Relaxed structures: MgZn2Al2

Films of MgZn2Al2 with (100) faces were cut to different thicknesses. Each has the bulk's composition, and bare surfaces. Indices refer to the conventional cell of the ordered crystal (I4/mmm). The in-plane lattice was held at the bulk's, and all atoms relaxed.

MgZn2Al2 (I4/mmm), relaxed in PBEsol:
{"group": "I4/mmm", "cell": {"a": 3.873, "c": 11.629}, "sites": [["Al", "4d", 0, 0.5, 0.25], ["Mg", "2a", 0, 0, 0], ["Zn", "4e", 0, 0, 0.3977]]}

The (100) surface of MgZn2Al2 (I4/mmm), 5.8 Å film, relaxed in r2SCAN:
15
Lattice="11.6387 0 0 0 3.8789 0 0 0 16.8728" pbc="T T F"
Al 2.927 0 6.532
Al 8.711 0 6.532
Zn 1.188 1.939 6.558
Zn 10.45 1.939 6.558
Mg 5.819 1.939 6.836
Mg 0 0 8.436
Zn 4.629 0 8.436
Zn 7.01 0 8.436
Al 2.995 1.939 8.436
Al 8.644 1.939 8.436
Mg 5.819 1.939 10.036
Al 2.927 0 10.341
Al 8.711 0 10.341
Zn 1.188 1.939 10.315
Zn 10.45 1.939 10.315

The (100) surface of MgZn2Al2 (I4/mmm), 5.8 Å film, relaxed in PBEsol:
15
Lattice="11.6294 0 0 0 3.8728 0 0 0 16.8728" pbc="T T F"
Al 2.952 0 6.491
Al 8.678 0 6.491
Zn 1.193 1.936 6.547
Zn 10.437 1.936 6.547
Mg 5.815 1.936 6.799
Mg 0 0 8.436
Zn 4.624 0 8.436
Zn 7.005 0 8.436
Al 2.985 1.936 8.436
Al 8.644 1.936 8.436
Mg 5.815 1.936 10.074
Zn 1.193 1.936 10.326
Zn 10.437 1.936 10.326
Al 2.952 0 10.382
Al 8.678 0 10.382

The (100) surface of MgZn2Al2 (I4/mmm), 7.7 Å film, relaxed in r2SCAN:
20
Lattice="11.6387 0 0 0 3.8789 0 0 0 18.8093" pbc="T T F"
Al 2.938 0 6.573
Al 8.701 0 6.573
Zn 1.205 1.939 6.562
Zn 10.434 1.939 6.562
Mg 5.819 1.939 7.068
Mg 0 0 8.379
Al 3.002 1.939 8.439
Al 8.637 1.939 8.439
Zn 4.623 0 8.566
Zn 7.016 0 8.566
Zn 1.196 1.939 10.244
Zn 10.442 1.939 10.244
Al 2.818 0 10.37
Al 8.821 0 10.37
Mg 5.819 1.939 10.43
Mg 0 0 11.741
Zn 4.615 0 12.247
Zn 7.024 0 12.247
Al 2.881 1.939 12.236
Al 8.757 1.939 12.236

The (100) surface of MgZn2Al2 (I4/mmm), 7.7 Å film, relaxed in PBEsol:
20
Lattice="11.6294 0 0 0 3.8728 0 0 0 18.8093" pbc="T T F"
Al 2.95 0 6.56
Al 8.679 0 6.56
Zn 1.205 1.936 6.578
Zn 10.425 1.936 6.578
Mg 5.815 1.936 7.019
Mg 0 0 8.39
Al 3.008 1.936 8.442
Al 8.622 1.936 8.442
Zn 4.625 0 8.577
Zn 7.004 0 8.577
Zn 1.189 1.936 10.232
Zn 10.44 1.936 10.232
Al 2.807 0 10.368
Al 8.823 0 10.368
Mg 5.815 1.936 10.419
Mg 0 0 11.79
Zn 4.61 0 12.231
Zn 7.02 0 12.231
Al 2.865 1.936 12.249
Al 8.765 1.936 12.249

The (100) surface of MgZn2Al2 (I4/mmm), 9.7 Å film, relaxed in r2SCAN:
25
Lattice="11.6387 0 0 0 3.8789 0 0 0 20.7457" pbc="T T F"
Al 2.936 0 6.515
Al 8.702 0 6.515
Zn 1.201 1.939 6.507
Zn 10.438 1.939 6.507
Mg 5.819 1.939 7.002
Mg 0 0 8.398
Al 2.945 1.939 8.43
Al 8.694 1.939 8.43
Zn 4.617 0 8.519
Zn 7.022 0 8.519
Al 2.873 0 10.373
Al 8.766 0 10.373
Zn 1.186 1.939 10.373
Mg 5.819 1.939 10.373
Zn 10.453 1.939 10.373
Zn 4.617 0 12.227
Zn 7.022 0 12.227
Mg 0 0 12.348
Al 2.945 1.939 12.315
Al 8.694 1.939 12.315
Mg 5.819 1.939 13.744
Al 2.936 0 14.23
Al 8.702 0 14.23
Zn 1.201 1.939 14.239
Zn 10.438 1.939 14.239

The (100) surface of MgZn2Al2 (I4/mmm), 9.7 Å film, relaxed in PBEsol:
25
Lattice="11.6294 0 0 0 3.8728 0 0 0 20.7457" pbc="T T F"
Al 2.951 0 6.512
Al 8.678 0 6.512
Zn 1.2 1.936 6.527
Zn 10.429 1.936 6.527
Mg 5.815 1.936 6.964
Mg 0 0 8.422
Al 2.947 1.936 8.439
Al 8.682 1.936 8.439
Zn 4.619 0 8.531
Zn 7.011 0 8.531
Al 2.864 0 10.373
Al 8.765 0 10.373
Zn 1.183 1.936 10.373
Mg 5.815 1.936 10.373
Zn 10.446 1.936 10.373
Zn 4.619 0 12.215
Zn 7.011 0 12.215
Mg 0 0 12.324
Al 2.947 1.936 12.307
Al 8.682 1.936 12.307
Mg 5.815 1.936 13.781
Al 2.951 0 14.234
Al 8.678 0 14.234
Zn 1.2 1.936 14.218
Zn 10.429 1.936 14.218

The (100) surface of MgZn2Al2 (I4/mmm), 11.6 Å film, relaxed in r2SCAN:
30
Lattice="11.6387 0 0 0 3.8789 0 0 0 22.6821" pbc="T T F"
Al 2.95 0 6.5
Al 8.689 0 6.5
Zn 1.204 1.939 6.502
Zn 10.435 1.939 6.502
Mg 5.819 1.939 6.993
Mg 0 0 8.421
Al 2.944 1.939 8.425
Al 8.695 1.939 8.425
Zn 4.619 0 8.523
Zn 7.02 0 8.523
Al 2.879 0 10.375
Al 8.759 0 10.375
Zn 1.194 1.939 10.358
Mg 5.819 1.939 10.428
Zn 10.444 1.939 10.358
Mg 0 0 12.254
Zn 4.625 0 12.325
Zn 7.014 0 12.325
Al 2.94 1.939 12.307
Al 8.699 1.939 12.307
Zn 1.201 1.939 14.16
Zn 10.438 1.939 14.16
Al 2.876 0 14.257
Al 8.763 0 14.257
Mg 5.819 1.939 14.261
Mg 0 0 15.689
Zn 4.615 0 16.18
Zn 7.023 0 16.18
Al 2.87 1.939 16.182
Al 8.769 1.939 16.182

The (100) surface of MgZn2Al2 (I4/mmm), 11.6 Å film, relaxed in PBEsol:
30
Lattice="11.6294 0 0 0 3.8728 0 0 0 22.6821" pbc="T T F"
Al 2.967 0 6.462
Al 8.663 0 6.462
Zn 1.204 1.936 6.497
Zn 10.425 1.936 6.497
Mg 5.815 1.936 6.931
Mg 0 0 8.429
Al 2.929 1.936 8.425
Al 8.701 1.936 8.425
Zn 4.616 0 8.515
Zn 7.014 0 8.515
Al 2.882 0 10.379
Al 8.748 0 10.379
Zn 1.19 1.936 10.362
Mg 5.815 1.936 10.422
Zn 10.439 1.936 10.362
Mg 0 0 12.26
Zn 4.624 0 12.32
Zn 7.005 0 12.32
Al 2.933 1.936 12.303
Al 8.697 1.936 12.303
Zn 1.199 1.936 14.167
Zn 10.431 1.936 14.167
Al 2.886 0 14.257
Al 8.744 0 14.257
Mg 5.815 1.936 14.253
Mg 0 0 15.751
Zn 4.61 0 16.185
Zn 7.019 0 16.185
Al 2.848 1.936 16.22
Al 8.781 1.936 16.22
